Relaxed surfaces of MnCd3Pd4 (P21/m)

Miller indices refer to the conventional cell with roughly a = 4.7 Å, b = 6.0 Å, c = 9.4 Å, beta = 100.9°. A slab's termination, or an adsorbate's site, needn't be the most stable one. Unless it was free, the lattice is the bulk crystal's, which may come from another functional.

A (001) slab with H added as an adsorbate (12 Cd, 1 H, 4 Mn and 16 Pd atoms, net moment 0.1 μB), relaxed in RPBE with the first 16 atoms held:
33
Lattice="6.1326 0 0 0 9.6274 0 0 0 21.4673" pbc="T T F"
Cd 1.533 2.493 5.804
Cd 4.599 2.49 5.783
Cd 1.533 7.307 5.804
Cd 4.599 7.304 5.783
Pd 3.115 0.092 6.146
Pd 6.084 0.092 6.146
Pd 3.115 4.905 6.146
Pd 6.084 4.905 6.146
Pd 3.091 2.809 8.287
Pd 6.108 2.809 8.287
Pd 3.091 7.623 8.287
Pd 6.108 7.623 8.287
Cd 1.533 0.416 8.39
Mn 4.599 0.456 8.354
Cd 1.533 5.229 8.39
Mn 4.599 5.27 8.354
Mn 1.533 3.225 10.601
Cd 4.599 3.256 10.579
Mn 1.533 8.04 10.629
Cd 4.599 8.083 10.581
Pd 0.028 0.865 10.689
Pd 3.038 0.865 10.689
Pd 0.021 5.687 10.678
Pd 3.046 5.687 10.678
Pd 0.056 3.597 12.819
Pd 3.01 3.597 12.819
Pd 0.001 8.424 12.911
Pd 3.066 8.424 12.911
Cd 1.533 1.199 13.202
Cd 4.599 1.245 13.201
Cd 4.599 5.947 13.163
Cd 1.533 6.025 13.179
H 4.599 8.182 13.833

A (001) slab (12 Cd, 4 Mn and 16 Pd atoms), relaxed in RPBE with the first 16 atoms held:
32
Lattice="6.1326 0 0 0 9.6274 0 0 0 21.4673" pbc="T T F"
Cd 1.533 2.493 5.804
Cd 4.599 2.49 5.783
Cd 1.533 7.307 5.804
Cd 4.599 7.304 5.783
Pd 3.115 0.092 6.146
Pd 6.084 0.092 6.146
Pd 3.115 4.905 6.146
Pd 6.084 4.905 6.146
Pd 3.091 2.809 8.287
Pd 6.108 2.809 8.287
Pd 3.091 7.623 8.287
Pd 6.108 7.623 8.287
Cd 1.533 0.416 8.39
Mn 4.599 0.456 8.354
Cd 1.533 5.229 8.39
Mn 4.599 5.27 8.354
Mn 1.533 3.213 10.612
Cd 4.599 3.251 10.578
Mn 1.533 8.027 10.612
Cd 4.599 8.064 10.578
Pd 0.023 0.857 10.682
Pd 3.043 0.857 10.682
Pd 0.024 5.671 10.683
Pd 3.043 5.671 10.683
Pd 0.045 3.587 12.827
Pd 3.022 3.587 12.827
Pd 0.044 8.401 12.824
Pd 3.022 8.401 12.824
Cd 1.533 1.187 13.187
Cd 4.599 1.189 13.182
Cd 1.533 6.003 13.188
Cd 4.599 6.002 13.183
